Relaxed surfaces of SnSe (R3m)

Miller indices refer to the conventional cell with roughly a = 4.2 Å, c = 11.1 Å. A slab's termination, or an adsorbate's site, needn't be the most stable one. Unless it was free, the lattice is the bulk crystal's, which may come from another functional.

A (01-12) slab (5 Se and 5 Sn atoms), relaxed in r2SCAN with the first 2 atoms held:
10
Lattice="4.2366 0 0 0 4.3405 0 0 0 26.5595" pbc="T T F"
Se 0 0.016 13.202
Sn 2.118 2.415 13.358
Sn 2.118 2.451 7.368
Se 0 4.294 7.351
Sn 0 0.166 10.159
Se 2.118 2.186 10.176
Sn 0 0.244 16.381
Se 2.118 2.269 16.438
Se 0 0.067 19.191
Sn 2.118 2.565 19.24

A (11-26) slab (12 Se and 12 Sn atoms), relaxed in r2SCAN with the first 8 atoms held:
24
Lattice="6.0654 0 0 2.8123 6.8432 0 0 0 29.1202" pbc="T T F"
Se 2.948 6.668 12.511
Sn 3.005 0.036 12.58
Se 6.054 3.949 13.854
Sn 2.858 4.161 13.923
Se 3.095 1.231 15.197
Sn 5.964 1.443 15.266
Se 2.948 5.356 16.54
Sn 5.817 5.568 16.609
Se 3.08 3.911 7.277
Sn 5.832 3.926 7.322
Se 6.118 1.422 8.43
Sn 2.864 1.455 8.431
Sn 2.818 5.303 9.698
Se 6.097 5.165 9.797
Se 3.05 2.552 11.022
Sn 5.969 2.604 11.08
Sn 2.887 2.775 18.006
Se 6.044 2.689 18.124
Se 3.067 0.003 19.303
Sn 5.916 0.064 19.363
Se 3.033 3.78 20.647
Sn 5.836 3.801 20.706
Sn 2.78 1.293 21.762
Se 6.1 1.287 21.83

A (11-26) slab (12 Se and 12 Sn atoms), relaxed in r2SCAN with the first 10 atoms held:
24
Lattice="6.0654 0 0 -2.9592 6.7149 0 0 0 29.5443" pbc="T T F"
Sn 0.248 2.782 11.456
Se 0.158 5.416 12.614
Sn 3.354 5.488 12.825
Se 0.158 1.406 13.982
Sn 3.354 1.478 14.193
Se 3.265 4.112 15.351
Sn 0.395 4.184 15.562
Se 3.265 0.102 16.719
Sn 0.395 0.174 16.93
Se 0.305 2.808 18.088
Se 3.077 1.4 7.495
Sn 0.346 1.386 7.597
Se 0.076 3.855 8.719
Sn 3.352 3.866 8.687
Sn 3.305 0.115 9.954
Se 0.078 0.12 10.077
Se 3.152 2.765 11.299
Sn 3.409 2.829 18.104
Se 3.261 5.379 19.532
Sn 0.45 5.554 19.613
Se 3.235 1.648 20.847
Sn 0.448 1.719 20.8
Sn 3.537 4.121 22.012
Se 0.205 4.152 22.008
